Relaxed structures: R-3m Ti8C5(01-12) on Fm-3m TaN(100)

1 cell of Ti8C5(01-12) on 4 of TaN(100), with [2-1-10] along [011]; the film is strained by +2.2% and +1.5% in the plane and −1.5% along its normal. The learned potential PET-MAD placed the film on the substrate, for up to three pairs of terminations. DFT then relaxed up to 6 Å on each side of the interface, with the rest of the substrate held and the rest of the film rigid, and the same atoms of each slab alone.

The interface (15 C, 24 N, 24 Ta and 24 Ti atoms), relaxed in r2SCAN+rVV10:
87
Lattice="6.2063 0 0 0 6.2063 0 0 0 38.4" pbc="T T F"
N 2.826 3.003 7.2
N 5.929 3.003 7.2
N 2.826 6.106 7.2
N 5.929 6.106 7.2
Ta 1.272 1.448 7.561
Ta 4.376 1.448 7.561
Ta 1.272 4.551 7.561
Ta 4.376 4.551 7.561
Ta 2.865 3.025 9.486
Ta 5.969 3.025 9.486
Ta 2.865 6.128 9.486
Ta 5.969 6.128 9.486
N 1.314 1.476 9.737
N 4.418 1.476 9.737
N 1.314 4.58 9.737
N 4.418 4.58 9.737
N 2.802 3.011 11.741
N 5.905 3.011 11.741
N 2.802 6.114 11.741
N 5.905 6.114 11.741
Ta 1.259 1.462 11.952
Ta 4.362 1.462 11.952
Ta 1.259 4.565 11.952
Ta 4.362 4.565 11.952
Ta 6.162 6.142 13.916
Ta 3.048 3.014 13.954
Ta 2.745 6.121 14.03
N 4.454 1.302 14.123
N 1.368 1.636 14.131
Ta 5.855 3.014 14.053
N 1.351 4.403 14.098
N 4.464 4.744 14.075
N 5.841 6.122 16.105
N 2.774 3.018 16.169
N 6.121 3.008 16.225
Ta 4.454 4.433 16.195
Ta 1.301 4.701 16.239
N 2.994 6.097 16.223
Ta 1.313 1.332 16.288
Ta 4.446 1.561 16.281
Ta 6.089 6.097 18.29
Ta 2.999 3.007 18.419
N 1.385 4.487 18.402
N 4.464 4.638 18.391
N 4.476 1.365 18.468
N 1.368 1.537 18.46
Ta 5.947 2.992 18.512
Ta 2.856 6.138 18.531
Ti 1.419 1.517 20.524
Ti 4.427 1.508 20.527
C 2.924 3.01 20.584
C 6.019 2.989 20.587
Ti 1.415 4.518 20.568
Ti 4.424 4.522 20.567
C 2.916 6.14 20.592
Ti 2.925 3.147 22.654
Ti 6.026 3.167 22.68
C 1.373 4.591 22.688
C 4.473 4.595 22.688
Ti 2.92 6.024 22.68
Ti 6.023 6.049 22.688
Ti 1.312 1.458 24.819
Ti 4.533 1.458 24.82
C 6.024 3.066 24.797
Ti 1.311 4.676 24.772
Ti 4.533 4.675 24.769
C 2.922 6.175 24.797
C 6.025 6.169 24.797
Ti 2.922 0.111 26.919
Ti 6.025 0.094 26.901
C 1.37 1.54 26.913
C 4.474 1.539 26.913
Ti 2.922 2.991 26.944
Ti 6.026 2.972 26.913
Ti 1.426 1.611 29.007
Ti 4.416 1.612 29.007
C 2.922 3.114 29.031
C 6.026 3.128 29.029
Ti 1.423 4.608 28.99
Ti 4.42 4.61 28.991
C 2.921 6.19 29.028
Ti 6.026 3.229 31.023
Ti 2.921 6.1 31.022
Ti 6.025 6.071 30.987
Ti 2.923 3.246 31.085
C 1.366 4.671 31.218
C 4.476 4.67 31.218

The strained slab of R-3m Ti8C5(01-12) alone (15 C and 24 Ti atoms), relaxed in r2SCAN+rVV10:
39
Lattice="6.2063 0 0 0 6.2063 0 0 0 24" pbc="T T F"
C 6.014 3.002 6.642
C 2.912 6.194 6.637
C 2.911 3.051 6.684
Ti 1.442 1.58 6.786
Ti 4.381 1.58 6.786
Ti 1.427 4.542 6.771
Ti 4.395 4.542 6.77
Ti 2.912 3.165 8.837
Ti 6.014 3.16 8.816
C 1.36 4.612 8.816
C 4.463 4.612 8.816
Ti 6.015 6.048 8.831
Ti 2.911 6.061 8.814
C 6.014 3.087 10.93
Ti 1.301 4.691 10.912
Ti 4.522 4.691 10.912
C 2.911 6.189 10.925
C 6.014 6.189 10.934
Ti 1.295 1.478 10.957
Ti 4.528 1.478 10.957
Ti 6.015 0.11 13.034
C 1.359 1.556 13.046
C 4.463 1.555 13.046
Ti 6.015 2.989 13.046
Ti 2.911 0.127 13.052
Ti 2.911 3.007 13.077
Ti 1.416 1.627 15.14
Ti 4.405 1.628 15.14
Ti 1.413 4.624 15.123
Ti 4.409 4.626 15.124
C 2.91 -0.001 15.161
C 2.912 3.13 15.164
C 6.015 3.144 15.162
Ti 6.014 6.087 17.12
Ti 6.016 3.245 17.157
Ti 2.912 3.262 17.218
Ti 2.91 6.116 17.155
C 1.355 4.688 17.351
C 4.465 4.686 17.351

The interface (15 C, 24 N, 24 Ta and 24 Ti atoms), relaxed in r2SCAN+rVV10:
87
Lattice="6.2063 0 0 0 6.2063 0 0 0 38.4" pbc="T T F"
N 2.826 3.003 7.188
N 5.929 3.003 7.188
N 2.826 6.106 7.188
N 5.929 6.106 7.188
Ta 1.272 1.448 7.55
Ta 4.376 1.448 7.55
Ta 1.272 4.551 7.55
Ta 4.376 4.551 7.55
Ta 2.865 3.025 9.475
Ta 5.969 3.025 9.475
Ta 2.865 6.128 9.475
Ta 5.969 6.128 9.475
N 1.314 1.476 9.726
N 4.418 1.476 9.726
N 1.314 4.58 9.726
N 4.418 4.58 9.726
N 2.802 3.011 11.729
N 5.905 3.011 11.729
N 2.802 6.114 11.729
N 5.905 6.114 11.729
Ta 1.259 1.462 11.941
Ta 4.362 1.462 11.941
Ta 1.259 4.565 11.941
Ta 4.362 4.565 11.941
Ta 5.782 3.018 13.967
Ta 3.015 3.064 13.956
Ta 2.682 6.129 13.959
Ta 6.104 6.178 13.954
N 4.365 1.326 14.132
N 1.32 1.669 14.107
N 1.268 4.423 14.096
N 4.422 4.767 14.107
N 5.912 0.074 16.156
N 5.951 2.901 16.167
N 2.821 3.144 16.159
Ta 1.142 4.611 16.243
N 2.849 5.982 16.162
Ta 1.4 1.446 16.26
Ta 4.25 1.458 16.319
Ta 4.513 4.582 16.273
N 1.21 1.512 18.412
Ta 2.876 2.956 18.422
Ta 5.912 3.094 18.422
N 1.366 4.538 18.38
N 4.311 4.613 18.435
Ta 5.979 6.069 18.356
Ta 2.804 6.191 18.368
N 4.472 1.439 18.47
Ti 1.286 1.583 20.531
Ti 4.399 1.567 20.468
C 2.846 3.026 20.542
C 5.934 3.033 20.542
Ti 1.286 4.49 20.484
Ti 4.382 4.499 20.532
C 1.285 1.507 22.622
Ti 2.777 3.116 22.604
Ti 6.007 3.127 22.605
C 1.29 4.619 22.634
C 4.39 4.623 22.62
Ti 2.782 6.111 22.647
Ti 5.998 6.116 22.647
Ti 1.289 1.418 24.735
Ti 1.288 4.744 24.725
Ti 4.392 4.758 24.741
C 2.84 6.19 24.742
C 5.942 6.193 24.743
Ti 4.391 1.439 24.763
Ti 2.896 0.056 26.836
Ti 5.889 0.075 26.837
C 1.287 1.55 26.868
C 4.387 1.559 26.857
Ti 2.893 3.058 26.877
Ti 5.883 3.061 26.878
C 4.393 4.665 26.861
Ti 1.284 4.582 28.928
Ti 1.285 1.678 28.959
Ti 4.388 1.685 28.953
C 2.837 3.13 28.965
C 5.942 3.13 28.966
Ti 4.39 4.58 28.952
Ti 2.765 3.21 31.01
Ti 6.013 3.21 31.012
Ti 2.765 6.165 30.965
Ti 6.013 6.168 30.968
C 1.29 1.551 31.144
C 1.285 4.697 31.077
C 4.388 4.715 31.148

The strained slab of R-3m Ti8C5(01-12) alone (15 C and 24 Ti atoms), relaxed in r2SCAN+rVV10:
39
Lattice="6.2063 0 0 0 6.2063 0 0 0 24" pbc="T T F"
C 2.907 2.989 6.642
C 5.975 2.989 6.641
Ti 1.338 1.568 6.811
Ti 4.441 1.615 6.777
Ti 1.338 4.41 6.777
Ti 4.441 4.433 6.812
C 1.338 1.472 8.82
Ti 2.833 3.063 8.836
Ti 6.049 3.063 8.836
C 1.338 4.563 8.841
C 4.441 4.553 8.822
Ti 2.824 6.051 8.838
Ti 6.058 6.052 8.838
Ti 1.338 1.363 10.938
Ti 1.337 4.69 10.923
Ti 4.442 4.712 10.942
C 2.889 6.142 10.943
C 5.993 6.144 10.943
Ti 4.44 1.388 10.964
Ti 2.946 0.008 13.036
Ti 5.939 0.027 13.037
C 1.337 1.502 13.068
C 4.437 1.511 13.057
Ti 2.943 3.01 13.077
Ti 5.933 3.013 13.078
C 4.443 4.617 13.061
Ti 1.335 4.535 15.128
Ti 1.335 1.63 15.159
Ti 4.438 1.637 15.154
C 2.887 3.083 15.165
C 5.992 3.082 15.167
Ti 4.44 4.532 15.152
Ti 2.815 3.162 17.21
Ti 6.063 3.163 17.212
Ti 2.815 6.117 17.166
Ti 6.063 6.121 17.168
C 1.34 1.503 17.344
C 1.335 4.649 17.277
C 4.439 4.667 17.348
